Relaxed surfaces of NaTbS2 (R-3m)

Miller indices refer to the conventional cell with roughly a = 4.0 Å, c = 19.8 Å. A slab's termination, or an adsorbate's site, needn't be the most stable one. Unless it was free, the lattice is the bulk crystal's, which may come from another functional.

A (10-14) slab (6 Na, 12 S and 6 Tb atoms), relaxed in r2SCAN:
24
Lattice="3.9904 0 0 0 8.0664 0 0 0 29.7198" pbc="T T F"
S 0 4.313 7.649
Na 1.995 2.204 7.757
S 0 8.031 7.833
Tb 1.995 6.093 7.934
Tb 0 0.127 10.574
Na 0 4.11 10.565
S 1.995 6.257 10.573
S 1.995 2.006 10.679
S 0 0.16 13.346
Tb 1.995 2.061 13.444
S 0 3.965 13.52
Na 1.995 6.097 13.462
S 1.995 2.127 16.199
Tb 0 4.031 16.276
Na 0 8.062 16.258
S 1.995 5.933 16.374
S 0 4.087 19.041
Tb 1.995 5.965 19.146
S 0 7.902 19.146
Na 1.995 1.982 19.155
Tb 0 -0.001 21.786
S 1.995 6.128 21.887
Na 0 3.888 21.963
S 1.995 1.779 22.071

A (0001) slab (4 Na, 8 S and 4 Tb atoms), relaxed in r2SCAN:
16
Lattice="3.9904 0 0 0 6.9115 0 0 0 28.6218" pbc="T T F"
Na 0 0.039 8.122
S 1.995 5.779 9.445
S 0 2.289 9.515
Tb 1.995 1.177 11.033
Tb 0 4.581 10.966
S 1.995 3.486 12.51
S 0 6.882 12.521
Na 0 2.298 14.317
Na 1.995 5.765 14.305
S 1.995 1.181 16.1
S 0 4.578 16.111
Tb 0 6.887 17.588
Tb 1.995 3.482 17.656
S 1.995 5.775 19.107
S 0 2.284 19.177
Na 1.995 1.113 20.499

A (10-17) slab (14 Na, 28 S and 14 Tb atoms), relaxed in r2SCAN:
56
Lattice="7.9807 0 0 -1.9952 10.4334 0 0 0 30.7309" pbc="T T F"
Na 5.984 10.043 7.842
S -0.028 8.268 8.354
S 4.019 8.267 8.355
Tb 1.994 6.504 8.968
Tb 5.988 6.46 9.034
S 0.016 4.676 9.201
S 3.974 4.692 9.213
Na 2.026 2.801 9.94
Na 5.952 2.797 9.935
S -0.001 0.687 10.441
S 3.991 0.689 10.529
Tb 0.021 9.273 10.906
Tb 3.969 9.271 10.908
S 1.993 7.404 11.456
S 5.988 7.416 11.494
Na 0.005 5.334 12.076
Na 3.986 5.339 12.08
S 1.992 3.323 12.742
S 5.988 3.324 12.736
Tb -0.001 1.469 13.154
Tb 3.991 1.46 13.161
S -0.008 10.046 13.574
S 3.999 10.045 13.577
Na 1.993 8.028 14.29
Na 5.987 8.029 14.293
S 0.003 5.994 14.947
S 3.988 5.988 14.926
Tb 1.998 4.129 15.368
Tb 5.983 4.133 15.363
S -0.003 2.269 15.784
S 3.993 2.274 15.804
Na 1.993 0.233 16.438
Na 5.987 0.234 16.441
S 5.994 8.649 17.157
S 1.987 8.651 17.154
Tb 0.001 6.793 17.577
Tb 3.99 6.802 17.57
S 1.992 4.938 17.994
S 5.988 4.939 17.989
Na -0.005 2.928 18.654
Na 3.995 2.923 18.651
S 1.993 0.846 19.237
S 5.988 0.858 19.275
Tb 2.017 9.425 19.823
Tb 5.964 9.422 19.825
S 3.989 7.573 20.202
S 0.001 7.576 20.29
Na 2.028 5.465 20.796
Na 5.955 5.461 20.791
S -0.016 3.586 21.53
S 4.006 3.57 21.517
Tb 1.993 1.802 21.697
Tb 5.987 1.758 21.763
S -1.967 10.427 22.376
S 1.967 10.429 22.375
Na 0.001 8.652 22.889

A (1 0 -1 10) slab (7 Na, 14 S and 7 Tb atoms), relaxed in r2SCAN:
28
Lattice="3.9904 0 0 0 13.2864 0 0 0 27.1956" pbc="T T F"
S 0 2.205 7.761
Tb 1.995 0.596 8.627
Na 0 7.094 8.677
S 0 12.1 9.173
S 1.995 5.445 9.353
Tb 0 3.608 10.004
Na 1.995 10.479 10.252
S 1.995 1.93 10.942
S 0 8.426 11.088
Na 0 0.008 11.87
Tb 1.995 6.609 11.863
S 0 4.883 12.557
S 1.995 11.4 12.906
Na 1.995 2.996 13.598
Tb 0 9.639 13.598
S 1.995 7.879 14.29
S 0 1.109 14.639
Na 0 5.985 15.326
Tb 1.995 12.67 15.333
S 0 10.853 16.107
S 1.995 4.063 16.253
Na 1.995 8.8 16.943
Tb 0 2.385 17.192
S 1.995 0.547 17.843
S 0 7.178 18.022
Na 0 12.184 18.519
Tb 1.995 5.396 18.569
S 0 3.788 19.434
